Relaxed structures: MgAg2SnTe4

In MgAg2SnTe4, a fraction x of the Te atoms was replaced by Se. Every composition used one cell of 8 atoms with 4 of these sites, and the atoms and the lattice relaxed.

MgAg2SnTe4 (I-42m), relaxed in HSE06 (VASP):
{"group": "I-42m", "cell": {"a": 6.425, "c": 13.069}, "sites": [["Ag", "4d", 0, 0.5, 0.25], ["Mg", "2a", 0, 0, 0], ["Sn", "2b", 0, 0, 0.5], ["Te", "8i", 0.2466, 0.2466, 0.6256]]}

MgAg2SnTe4 (I-42m), relaxed in PBEsol (VASP):
{"group": "I-42m", "cell": {"a": 6.404, "c": 12.757}, "sites": [["Ag", "4d", 0, 0.5, 0.25], ["Mg", "2a", 0, 0, 0], ["Sn", "2b", 0, 0, 0.5], ["Te", "8i", 0.248, 0.248, 0.6301]]}

MgAg2SnTe3Se (Cm), relaxed in PBEsol (VASP):
{"group": "Cm", "cell": {"a": 8.861, "b": 8.937, "c": 7.666, "beta": 124.93}, "sites": [["Ag", "4b", 0.4963, 0.2375, 0.4892], ["Mg", "2a", 0.0194, 0, 0.0176], ["Se", "2a", 0.3778, 0, 0.2498], ["Sn", "2a", 0.4913, 0, 0.0025], ["Te", "2a", 0.3754, 0.5, 0.2662], ["Te", "4b", 0.3718, 0.2514, 0.7427]]}

MgAg2SnTe2Se2 (Fmm2), relaxed in PBEsol (VASP):
{"group": "Fmm2", "cell": {"a": 8.644, "b": 8.835, "c": 12.39}, "sites": [["Ag", "8b", 0.25, 0.25, 0.2387], ["Mg", "4a", 0, 0, 0.018], ["Se", "8d", 0.2414, 0, 0.6279], ["Sn", "4a", 0, 0, 0.5022], ["Te", "8c", 0, 0.245, 0.8734]]}

MgAg2SnTe2Se2 (Fmm2), relaxed in r2SCAN (VASP):
{"group": "Fmm2", "cell": {"a": 8.64, "b": 8.885, "c": 12.646}, "sites": [["Ag", "8b", 0.25, 0.25, 0.2388], ["Mg", "4a", 0, 0, 0.0165], ["Se", "8d", 0.2417, 0, 0.6248], ["Sn", "4a", 0, 0, 0.5028], ["Te", "8c", 0, 0.2462, 0.8768]]}

MgAg2SnTeSe3 (Cm), relaxed in PBEsol (VASP):
{"group": "Cm", "cell": {"a": 8.632, "b": 8.502, "c": 7.478, "beta": 124.9}, "sites": [["Ag", "4b", 0.4937, 0.2355, 0.488], ["Mg", "2a", 0.4982, 0.5, 0.018], ["Se", "2a", 0.1319, 0.5, 0.7594], ["Se", "4b", 0.1272, 0.2556, 0.253], ["Sn", "2a", 0.0087, 0.5, 0.0018], ["Te", "2a", 0.1193, 0, 0.7389]]}

MgAg2SnSe4 (I-42m), relaxed in PBEsol (VASP):
{"group": "I-42m", "cell": {"a": 5.942, "c": 12.126}, "sites": [["Ag", "4d", 0, 0.5, 0.25], ["Mg", "2a", 0, 0, 0], ["Se", "8i", 0.2476, 0.2476, 0.6244], ["Sn", "2b", 0, 0, 0.5]]}
